Relaxed structures: Rb2MgMnF6

Biaxial strain was applied to Rb2MgMnF6 in the (001) plane. Positive strain is tensile. The atoms and the rest of the lattice relaxed, so that the only stress is the imposed one.

Rb2MgMnF6 (P4/mmm), spin-polarized, not the ground state, relaxed in HSE06 (VASP):
{"group": "P4/mmm", "cell": {"a": 5.892, "c": 4.183}, "sites": [["F", "1b", 0, 0, 0.5], ["F", "1d", 0.5, 0.5, 0.5], ["F", "4j", 0.2414, 0.2414, 0], ["Mg", "1a", 0, 0, 0], ["Mn", "1c", 0.5, 0.5, 0], ["Rb", "2e", 0, 0.5, 0.5]]}

Rb2MgMnF6 (P4/mmm), spin-polarized, not the ground state, relaxed in PBEsol (Quantum ESPRESSO):
{"group": "P4/mmm", "cell": {"a": 5.851, "c": 4.143}, "sites": [["F", "1b", 0, 0, 0.5], ["F", "1d", 0.5, 0.5, 0.5], ["F", "4j", 0.2427, 0.2427, 0], ["Mg", "1a", 0, 0, 0], ["Mn", "1c", 0.5, 0.5, 0], ["Rb", "2e", 0, 0.5, 0.5]]}

Rb2MgMnF6 (P4/mmm), +0.5% biaxial strain in the (001) plane, spin-polarized, not the ground state, relaxed in HSE06 (VASP):
{"group": "P4/mmm", "cell": {"a": 5.922, "c": 4.168}, "sites": [["F", "1b", 0, 0, 0.5], ["F", "1d", 0.5, 0.5, 0.5], ["F", "4j", 0.2414, 0.2414, 0], ["Mg", "1a", 0, 0, 0], ["Mn", "1c", 0.5, 0.5, 0], ["Rb", "2e", 0, 0.5, 0.5]]}

Rb2MgMnF6 (P4/mmm), +0.5% biaxial strain in the (001) plane, spin-polarized, not the ground state, relaxed in PBEsol (Quantum ESPRESSO):
{"group": "P4/mmm", "cell": {"a": 5.881, "c": 4.128}, "sites": [["F", "1b", 0, 0, 0.5], ["F", "1d", 0.5, 0.5, 0.5], ["F", "4j", 0.2427, 0.2427, 0], ["Mg", "1a", 0, 0, 0], ["Mn", "1c", 0.5, 0.5, 0], ["Rb", "2e", 0, 0.5, 0.5]]}

Rb2MgMnF6 (P4/mmm), +0.5% biaxial strain in the (001) plane, spin-polarized, not the ground state, relaxed in r2SCAN (VASP):
{"group": "P4/mmm", "cell": {"a": 5.881, "c": 4.134}, "sites": [["F", "1b", 0, 0, 0.5], ["F", "1d", 0.5, 0.5, 0.5], ["F", "4j", 0.2413, 0.2413, 0], ["Mg", "1a", 0, 0, 0], ["Mn", "1c", 0.5, 0.5, 0], ["Rb", "2e", 0, 0.5, 0.5]]}

Rb2MgMnF6 (P4/mmm), +1% biaxial strain in the (001) plane, spin-polarized, not the ground state, relaxed in HSE06 (VASP):
{"group": "P4/mmm", "cell": {"a": 5.951, "c": 4.153}, "sites": [["F", "1b", 0, 0, 0.5], ["F", "1d", 0.5, 0.5, 0.5], ["F", "4j", 0.2413, 0.2413, 0], ["Mg", "1a", 0, 0, 0], ["Mn", "1c", 0.5, 0.5, 0], ["Rb", "2e", 0, 0.5, 0.5]]}

Rb2MgMnF6 (P4/mmm), +1% biaxial strain in the (001) plane, spin-polarized, not the ground state, relaxed in PBEsol (Quantum ESPRESSO):
{"group": "P4/mmm", "cell": {"a": 5.91, "c": 4.113}, "sites": [["F", "1b", 0, 0, 0.5], ["F", "1d", 0.5, 0.5, 0.5], ["F", "4j", 0.2427, 0.2427, 0], ["Mg", "1a", 0, 0, 0], ["Mn", "1c", 0.5, 0.5, 0], ["Rb", "2e", 0, 0.5, 0.5]]}

Rb2MgMnF6 (P4/mmm), +1% biaxial strain in the (001) plane, spin-polarized, not the ground state, relaxed in r2SCAN (VASP):
{"group": "P4/mmm", "cell": {"a": 5.91, "c": 4.12}, "sites": [["F", "1b", 0, 0, 0.5], ["F", "1d", 0.5, 0.5, 0.5], ["F", "4j", 0.2412, 0.2412, 0], ["Mg", "1a", 0, 0, 0], ["Mn", "1c", 0.5, 0.5, 0], ["Rb", "2e", 0, 0.5, 0.5]]}

Rb2MgMnF6 (P4/mmm), +1.5% biaxial strain in the (001) plane, spin-polarized, not the ground state, relaxed in HSE06 (VASP):
{"group": "P4/mmm", "cell": {"a": 5.981, "c": 4.138}, "sites": [["F", "1b", 0, 0, 0.5], ["F", "1d", 0.5, 0.5, 0.5], ["F", "4j", 0.2413, 0.2413, 0], ["Mg", "1a", 0, 0, 0], ["Mn", "1c", 0.5, 0.5, 0], ["Rb", "2e", 0, 0.5, 0.5]]}

Rb2MgMnF6 (P4/mmm), +1.5% biaxial strain in the (001) plane, spin-polarized, not the ground state, relaxed in PBEsol (Quantum ESPRESSO):
{"group": "P4/mmm", "cell": {"a": 5.939, "c": 4.099}, "sites": [["F", "1b", 0, 0, 0.5], ["F", "1d", 0.5, 0.5, 0.5], ["F", "4j", 0.2427, 0.2427, 0], ["Mg", "1a", 0, 0, 0], ["Mn", "1c", 0.5, 0.5, 0], ["Rb", "2e", 0, 0.5, 0.5]]}

Rb2MgMnF6 (P4/mmm), +1.5% biaxial strain in the (001) plane, spin-polarized, not the ground state, relaxed in r2SCAN (VASP):
{"group": "P4/mmm", "cell": {"a": 5.939, "c": 4.107}, "sites": [["F", "1b", 0, 0, 0.5], ["F", "1d", 0.5, 0.5, 0.5], ["F", "4j", 0.2412, 0.2412, 0], ["Mg", "1a", 0, 0, 0], ["Mn", "1c", 0.5, 0.5, 0], ["Rb", "2e", 0, 0.5, 0.5]]}

Rb2MgMnF6 (P4/mmm), +1.5% biaxial strain in the (001) plane, other dimensions held, spin-polarized, not the ground state, relaxed in HSE06 (VASP):
{"group": "P4/mmm", "cell": {"a": 5.981, "c": 4.183}, "sites": [["F", "1b", 0, 0, 0.5], ["F", "1d", 0.5, 0.5, 0.5], ["F", "4j", 0.2414, 0.2414, 0], ["Mg", "1a", 0, 0, 0], ["Mn", "1c", 0.5, 0.5, 0], ["Rb", "2e", 0, 0.5, 0.5]]}

Rb2MgMnF6 (P4/mmm), +1.5% biaxial strain in the (001) plane, other dimensions held, spin-polarized, not the ground state, relaxed in PBEsol (Quantum ESPRESSO):
{"group": "P4/mmm", "cell": {"a": 5.939, "c": 4.143}, "sites": [["F", "1b", 0, 0, 0.5], ["F", "1d", 0.5, 0.5, 0.5], ["F", "4j", 0.2428, 0.2428, 0], ["Mg", "1a", 0, 0, 0], ["Mn", "1c", 0.5, 0.5, 0], ["Rb", "2e", 0, 0.5, 0.5]]}

Rb2MgMnF6 (P4/mmm), +1.5% biaxial strain in the (001) plane, other dimensions held, spin-polarized, not the ground state, relaxed in r2SCAN (VASP):
{"group": "P4/mmm", "cell": {"a": 5.939, "c": 4.149}, "sites": [["F", "1b", 0, 0, 0.5], ["F", "1d", 0.5, 0.5, 0.5], ["F", "4j", 0.2413, 0.2413, 0], ["Mg", "1a", 0, 0, 0], ["Mn", "1c", 0.5, 0.5, 0], ["Rb", "2e", 0, 0.5, 0.5]]}
